Relaxed point defects in K2ZnBeP2 (Pmmn)

Each is one defect in a periodic cell, named by the atoms that it adds and removes. Nearby atoms may have rearranged, and its site needn't be the most stable one. Unless it was free, the lattice is the bulk crystal's, which may come from another functional.

One P vacancy (Be8K16P15Zn8, charge +3), relaxed in r2SCAN+rVV10:
47
Lattice="0 7.7804 6.745 0 7.7804 -6.745 -10.1417 0 6.745" pbc="T T T"
K -0.067 8.732 -5.019
P -2.538 6.804 -3.848
Be -2.562 8.751 -2.817
K -0.013 2.917 -1.782
K -4.948 6.723 -1.721
K -0.129 6.892 -1.725
K -0.163 10.696 -1.588
Zn -7.601 8.3 -0.868
P -2.435 4.854 -0.674
P -2.643 8.751 -0.675
P -2.65 12.641 -0.674
Zn -2.446 2.909 0.578
Zn -2.541 6.8 0.567
Zn -2.633 10.693 0.572
P -7.612 6.809 0.736
K -4.951 4.851 1.668
K -0.065 4.875 1.725
K -5.011 8.728 1.72
K -0.128 8.766 1.67
K -0.13 12.621 1.671
K -5.013 12.663 1.723
Be -7.608 2.917 2.746
Be -7.611 6.814 2.837
P -2.502 2.915 2.907
P -2.536 6.805 2.896
P -2.58 10.697 2.902
Be -7.61 10.699 3.535
P -7.608 4.84 3.725
Be -2.565 4.855 3.928
P -7.608 8.712 3.877
Be -2.512 8.753 3.926
Be -2.516 12.635 3.929
P -7.608 12.685 3.876
K -5.062 2.914 4.959
K -0.13 6.714 5.02
K -4.944 6.902 5.02
K -4.916 10.693 5.154
Zn -7.61 5.317 5.874
P -2.427 8.753 6.068
Zn -7.593 8.754 6.214
Zn -7.621 12.642 6.21
Zn -2.541 6.804 7.311
P -7.609 10.696 7.413
P -7.608 6.8 7.479
K -4.948 8.764 8.414
Be -7.609 6.806 9.581
P -7.609 8.777 10.474

One Be vacancy (Be7K16P16Zn8, charge -2), loosely relaxed in r2SCAN+rVV10:
47
Lattice="0 7.7804 6.745 0 7.7804 -6.745 -10.1417 0 6.745" pbc="T T T"
P -2.538 6.805 -3.84
Be -2.513 8.749 -2.816
K -5.127 6.873 -1.675
P -2.579 4.854 -0.681
P -2.501 8.753 -0.683
P -2.502 12.638 -0.683
Zn -7.605 8.799 -0.632
Zn -2.552 2.911 0.565
Zn -2.539 6.8 0.57
Zn -2.518 10.692 0.556
P -7.61 6.861 0.72
K -5.086 4.877 1.674
K -5.234 8.848 1.782
K -9.986 8.856 1.778
K -5.234 12.541 1.778
Be -7.61 2.92 2.766
P -2.535 2.916 2.905
Be -7.611 6.769 2.872
P -2.538 6.807 2.902
P -2.549 10.696 2.9
P -7.609 4.821 3.778
Be -2.516 4.859 3.928
P -7.61 8.574 3.936
Be -2.563 8.751 3.929
Be -2.567 12.636 3.93
P -7.609 12.818 3.928
K -9.896 10.7 4.891
K -5.325 10.697 4.893
K -10.111 2.919 5.016
K -5.109 2.913 5.017
K -10.094 6.744 5.069
K -5.12 6.748 5.067
Zn -7.61 4.828 6.111
P -2.577 8.754 6.064
Zn -7.595 8.665 6.212
Zn -7.618 12.737 6.204
P -7.608 2.921 7.317
Zn -2.537 6.801 7.317
P -7.608 10.7 7.387
P -7.611 6.753 7.468
K -10.136 8.74 8.421
K -5.085 8.731 8.422
K -10.135 12.658 8.421
K -9.985 4.759 8.532
Be -7.611 6.852 9.619
P -7.613 8.797 10.526
K -10.097 6.869 11.812

One Zn vacancy (Be8K16P16Zn7, charge -2), relaxed in r2SCAN+rVV10:
47
Lattice="0 7.7804 6.745 0 7.7804 -6.745 -10.1417 0 6.745" pbc="T T T"
P -2.525 6.811 -3.829
Be -2.535 8.751 -2.809
K -5.133 6.773 -1.722
P -2.533 4.86 -0.671
P -2.547 8.751 -0.673
P -2.533 12.644 -0.674
Zn -7.595 8.76 -0.595
Zn -2.542 2.911 0.574
P -7.607 6.8 0.605
Zn -2.525 6.801 0.575
Zn -2.527 10.696 0.571
K -5.094 4.886 1.719
K -5.076 8.75 1.659
K -10.131 8.759 1.66
K -5.091 12.624 1.718
Be -7.604 6.875 2.725
Be -7.603 10.642 2.728
Be -7.602 3 2.798
P -2.528 2.916 2.917
P -2.539 6.812 2.917
P -2.542 10.697 2.915
P -7.604 8.756 3.708
P -7.601 4.921 3.849
Be -2.534 4.861 3.943
Be -2.529 8.752 3.934
P -7.604 12.592 3.852
Be -2.533 12.642 3.945
K -10.073 2.957 5.021
K -5.132 2.953 5.022
K -9.915 6.973 5.117
K -5.293 6.972 5.124
K -9.916 10.538 5.124
K -5.292 10.537 5.122
P -2.516 8.752 6.07
Zn -7.608 4.931 6.215
Zn -7.612 12.58 6.218
Zn -2.539 6.804 7.318
P -7.604 2.932 7.352
P -7.605 6.833 7.467
P -7.602 10.67 7.464
K -10.016 8.756 8.365
K -5.192 8.75 8.369
K -10.116 4.842 8.463
K -10.117 12.664 8.459
Be -7.604 6.738 9.548
P -7.604 8.756 10.589
K -10.073 6.776 11.766

One interstitial K atom (Be8K17P16Zn8, charge +1), relaxed in r2SCAN+rVV10:
49
Lattice="0 7.7804 6.745 0 7.7804 -6.745 -10.1417 0 6.745" pbc="T T T"
K -0.024 8.275 -4.727
P -2.601 6.781 -3.825
Be -2.554 8.738 -2.809
K -5.088 6.801 -1.676
P -2.507 4.846 -0.668
P -2.498 8.748 -0.688
P -2.502 12.649 -0.689
Zn -7.527 8.764 -0.567
Zn -2.578 10.696 0.545
Zn -2.797 2.915 0.573
K -0.04 2.942 0.561
Zn -2.557 6.807 0.563
P -7.607 6.808 0.673
P -7.228 10.692 0.677
K -0.03 8.787 1.61
K -0.03 12.606 1.612
K -5.076 4.901 1.718
K -5.012 8.691 1.715
K -5.014 12.698 1.709
K -0.026 5.361 2.044
Be -7.547 2.917 2.784
Be -7.561 6.794 2.818
Be -7.525 10.697 2.799
P -2.518 2.917 2.891
P -2.61 6.833 2.921
P -2.634 10.697 2.879
P -7.611 4.855 3.832
P -7.593 8.745 3.833
P -7.59 12.646 3.832
Be -2.56 4.872 3.936
Be -2.582 8.762 3.933
Be -2.582 12.628 3.931
K -10.136 2.907 4.464
K -5.045 2.914 4.995
K -10.105 10.697 5.024
K -5.121 10.696 5.013
K -10.11 6.752 5.099
K -5.093 6.815 5.077
P -2.498 8.771 6.079
Zn -7.553 4.843 6.179
Zn -7.601 8.753 6.166
Zn -7.601 12.649 6.165
Zn -2.554 6.803 7.308
P -7.611 6.801 7.414
P -7.575 10.698 7.408
K -5.073 8.711 8.456
Be -7.557 6.822 9.558
P -7.608 8.753 10.577
K -10.107 6.861 11.852

One interstitial Be atom (Be9K16P16Zn8, charge +2), relaxed in r2SCAN+rVV10:
49
Lattice="0 7.7804 6.745 0 7.7804 -6.745 -10.1417 0 6.745" pbc="T T T"
K -0.337 8.751 -5.048
P -2.575 6.796 -3.842
Be -2.572 8.745 -2.804
K -0.043 2.918 -1.706
K -5.046 6.805 -1.709
K -0.048 6.799 -1.71
K -0.046 10.7 -1.709
P -2.545 4.861 -0.679
Zn -7.61 8.756 -0.686
P -2.518 8.752 -0.678
P -2.545 12.635 -0.684
Zn -2.578 2.926 0.564
Zn -2.514 6.792 0.567
Zn -2.507 10.706 0.563
P -7.618 6.846 0.713
K -5.012 4.863 1.704
K -0.08 4.854 1.706
Be -7.617 8.746 1.704
K -4.754 8.748 1.693
K -0.07 8.75 1.709
K -5.012 12.638 1.702
K -0.08 12.641 1.705
Be -7.615 2.912 2.801
P -2.578 2.92 2.911
Be -7.615 6.747 2.859
P -2.516 6.798 2.909
P -2.516 10.702 2.911
Be -7.613 10.758 2.858
P -7.613 4.83 3.832
P -7.614 8.751 3.819
P -7.612 12.671 3.834
Be -2.547 4.858 3.929
Be -2.52 8.747 3.944
Be -2.546 12.639 3.931
K -5.046 2.92 5.037
K -5.046 6.802 5.035
K -0.043 6.799 5.033
K -5.042 10.7 5.035
Zn -7.622 4.892 6.131
P -2.573 8.751 6.069
Zn -7.612 12.608 6.135
Zn -7.609 8.757 6.26
Zn -2.596 6.786 7.3
P -7.619 6.775 7.408
P -7.617 10.726 7.415
P -7.616 2.872 7.46
K -5.022 8.749 8.448
Be -7.616 6.807 9.54
P -7.614 8.747 10.539

One interstitial Zn atom (Be8K16P16Zn9, charge +2), loosely relaxed in r2SCAN+rVV10:
49
Lattice="0 7.7804 6.745 0 7.7804 -6.745 -10.1417 0 6.745" pbc="T T T"
K -0.424 8.751 -5.044
P -2.591 6.791 -3.839
Be -2.592 8.745 -2.799
K -0.035 2.917 -1.699
K -5.049 6.785 -1.707
K -0.05 6.811 -1.719
K -0.051 10.686 -1.72
P -2.534 4.866 -0.677
Zn -7.571 8.758 -0.732
P -2.532 8.752 -0.679
P -2.536 12.637 -0.679
Zn -2.587 2.935 0.559
Zn -2.516 6.795 0.569
Zn -2.51 10.705 0.564
P -7.572 6.738 0.664
K -5.006 4.852 1.7
K -0.078 4.854 1.702
Zn -7.739 8.744 1.698
K -4.766 8.748 1.702
K -0.08 8.751 1.713
K -5.007 12.648 1.701
K -0.079 12.642 1.702
Be -7.617 2.911 2.803
P -2.593 2.927 2.911
Be -7.582 6.691 2.859
P -2.512 6.795 2.911
P -2.514 10.704 2.91
Be -7.583 10.805 2.859
P -7.616 4.816 3.831
P -7.617 12.68 3.832
Be -2.546 4.86 3.934
Be -2.522 8.747 3.94
P -7.566 8.751 3.927
Be -2.545 12.635 3.935
K -5.048 2.94 5.037
K -5.041 6.801 5.042
K -0.035 6.8 5.043
K -5.039 10.702 5.044
Zn -7.631 4.952 6.107
P -2.58 8.753 6.064
Zn -7.633 12.555 6.109
Zn -7.637 8.751 6.308
Zn -2.605 6.784 7.299
P -7.575 2.978 7.407
P -7.624 6.781 7.43
P -7.625 10.717 7.429
K -5.027 8.75 8.444
Be -7.618 6.808 9.548
P -7.616 8.748 10.515

P in place of one Zn atom (Be8K16P17Zn7, charge +3), loosely relaxed in r2SCAN+rVV10:
48
Lattice="0 7.7804 6.745 0 7.7804 -6.745 -10.1417 0 6.745" pbc="T T T"
K -0.06 8.751 -5.04
P -2.539 6.809 -3.831
Be -2.529 8.756 -2.834
K -0.02 2.893 -1.696
K -5.051 6.838 -1.697
K -0.038 6.792 -1.702
K -0.034 10.712 -1.702
P -2.539 4.859 -0.671
P -2.515 8.75 -0.667
P -2.533 12.639 -0.674
Zn -7.597 8.759 -0.558
Zn -2.527 2.919 0.555
Zn -2.548 6.806 0.552
Zn -2.522 10.699 0.552
P -7.609 6.809 0.738
K -5.003 4.871 1.695
K -0.072 4.853 1.696
K -5.012 8.752 1.704
K -0.08 8.755 1.688
K -5.005 12.641 1.696
K -0.069 12.647 1.701
Be -7.605 2.839 2.807
P -2.54 2.913 2.918
Be -7.607 6.714 2.867
P -2.531 6.809 2.915
P -2.531 10.694 2.915
Be -7.606 10.796 2.871
P -7.606 4.793 3.798
P -7.605 12.715 3.794
Be -2.535 4.867 3.902
Be -2.539 8.757 3.91
Be -2.537 12.647 3.906
P -7.609 8.754 3.982
K -5.05 2.893 5.048
K -5.036 6.792 5.042
K -0.021 6.833 5.045
K -5.033 10.716 5.039
Zn -7.624 4.79 6.112
P -2.556 8.751 6.079
Zn -7.616 12.724 6.107
P -7.586 8.756 6.199
Zn -2.549 6.805 7.296
P -7.616 6.864 7.323
P -7.611 10.641 7.32
P -7.607 2.915 7.488
K -4.989 8.748 8.433
Be -7.608 6.892 9.548
P -7.605 8.754 10.578

K in place of one Zn atom (Be8K17P16Zn7, charge -1), loosely relaxed in r2SCAN+rVV10:
48
Lattice="0 7.7804 6.745 0 7.7804 -6.745 -10.1417 0 6.745" pbc="T T T"
K -0.079 8.759 -5.191
P -2.55 6.818 -3.835
Be -2.534 8.754 -2.8
K -5.149 6.807 -1.672
P -2.51 4.876 -0.678
P -2.592 8.75 -0.677
P -2.515 12.634 -0.681
Zn -7.601 8.754 -0.564
Zn -2.631 2.917 0.558
P -7.573 6.784 0.607
Zn -2.528 6.809 0.574
Zn -2.524 10.69 0.562
K -5.139 4.843 1.685
K -0.02 4.788 1.732
K -5.108 8.749 1.685
K -5.133 12.662 1.683
K -0.02 12.718 1.734
Be -7.67 6.844 2.71
Be -7.669 10.669 2.714
P -2.554 2.911 2.905
Be -7.674 3.004 2.897
P -2.506 6.8 2.902
P -2.506 10.711 2.892
P -7.826 8.754 3.588
Be -2.498 4.836 3.925
P -7.641 4.932 3.884
Be -2.586 8.755 3.913
P -7.641 12.577 3.881
Be -2.495 12.668 3.927
K -5.019 6.516 4.836
K -5.009 10.994 4.829
K -10.113 2.941 5.056
K -5.149 2.916 5.072
K -9.998 6.948 5.125
K -10 10.565 5.125
P -2.792 8.751 6.05
K -6.323 8.76 6.065
Zn -7.644 4.932 6.226
Zn -7.64 12.57 6.219
Zn -2.636 6.801 7.309
P -7.573 2.935 7.354
P -7.77 6.755 7.571
P -7.777 10.755 7.581
K -10.092 8.754 8.421
K -5.111 8.752 8.73
Be -7.673 6.727 9.634
P -7.661 8.75 10.631
K -10.112 6.79 11.8

Be in place of one K atom (Be9K15P16Zn8, charge +1), relaxed in r2SCAN+rVV10:
48
Lattice="0 7.7804 6.745 0 7.7804 -6.745 -10.1417 0 6.745" pbc="T T T"
P -2.646 6.801 -3.846
Be -2.575 8.745 -2.849
K -0.096 6.85 -1.821
K -0.093 10.652 -1.822
K -5.075 6.801 -1.696
K -0.1 2.857 -1.633
P -2.539 4.841 -0.667
Zn -7.624 8.758 -0.671
P -2.551 8.755 -0.692
P -2.542 12.656 -0.672
Zn -2.562 2.868 0.597
Zn -2.547 6.793 0.553
Zn -2.523 10.707 0.555
P -7.641 6.848 0.711
K -5.037 4.85 1.678
K -0.131 4.767 1.713
Be -8.029 8.749 1.702
K -0.124 8.749 1.707
K -4.884 8.751 1.68
K -5.035 12.655 1.676
K -0.129 12.736 1.712
Be -7.674 2.913 2.802
Be -7.626 6.757 2.849
P -2.651 2.918 2.914
P -2.561 6.797 2.902
Be -7.627 10.748 2.851
P -2.561 10.708 2.906
P -7.652 4.833 3.831
P -7.602 8.75 3.808
P -7.649 12.671 3.831
Be -2.581 4.853 3.936
Be -2.588 8.749 3.931
Be -2.581 12.649 3.938
K -5.075 2.925 5.045
K -5.08 6.781 5.056
K -0.099 6.864 5.109
K -5.078 10.727 5.058
P -2.678 8.756 6.049
Zn -7.717 4.884 6.136
Zn -7.717 12.62 6.133
Zn -7.697 8.755 6.239
Zn -2.572 6.85 7.325
P -7.692 6.777 7.406
P -7.691 10.728 7.412
P -7.645 2.87 7.46
K -5.069 8.751 8.441
Be -7.673 6.808 9.541
P -7.655 8.747 10.548

Zn in place of one K atom (Be8K15P16Zn9, charge +1), loosely relaxed in r2SCAN+rVV10:
48
Lattice="0 7.7804 6.745 0 7.7804 -6.745 -10.1417 0 6.745" pbc="T T T"
P -2.605 6.805 -3.843
Be -2.555 8.746 -2.842
K -0.083 6.849 -1.799
K -0.083 10.651 -1.798
K -0.079 2.864 -1.656
K -5.064 6.793 -1.714
P -2.528 4.841 -0.673
Zn -7.591 8.754 -0.68
P -2.564 8.757 -0.686
P -2.533 12.655 -0.673
Zn -2.544 6.795 0.549
Zn -2.515 2.871 0.595
Zn -2.53 10.705 0.561
P -7.641 6.804 0.686
K -5.022 4.835 1.679
K -0.113 4.799 1.715
K -0.12 8.749 1.715
Zn -8.568 8.752 1.708
K -4.958 8.75 1.685
K -5.023 12.667 1.678
K -0.114 12.704 1.716
Be -7.656 2.915 2.8
Be -7.596 6.74 2.847
Be -7.594 10.766 2.842
P -2.606 2.916 2.912
P -2.573 6.801 2.895
P -2.573 10.698 2.907
P -7.64 4.832 3.832
P -7.592 8.751 3.849
P -7.641 12.667 3.833
Be -2.569 4.858 3.934
Be -2.589 8.745 3.933
Be -2.568 12.642 3.934
K -5.064 2.934 5.03
K -5.071 6.785 5.067
K -0.082 6.855 5.09
K -5.068 10.721 5.068
Zn -7.725 4.915 6.128
P -2.634 8.756 6.056
Zn -7.724 12.601 6.131
Zn -7.706 8.753 6.247
Zn -2.544 6.845 7.33
P -7.646 2.92 7.426
P -7.667 6.789 7.419
P -7.669 10.714 7.413
K -5.048 8.752 8.44
Be -7.657 6.81 9.549
P -7.642 8.752 10.539
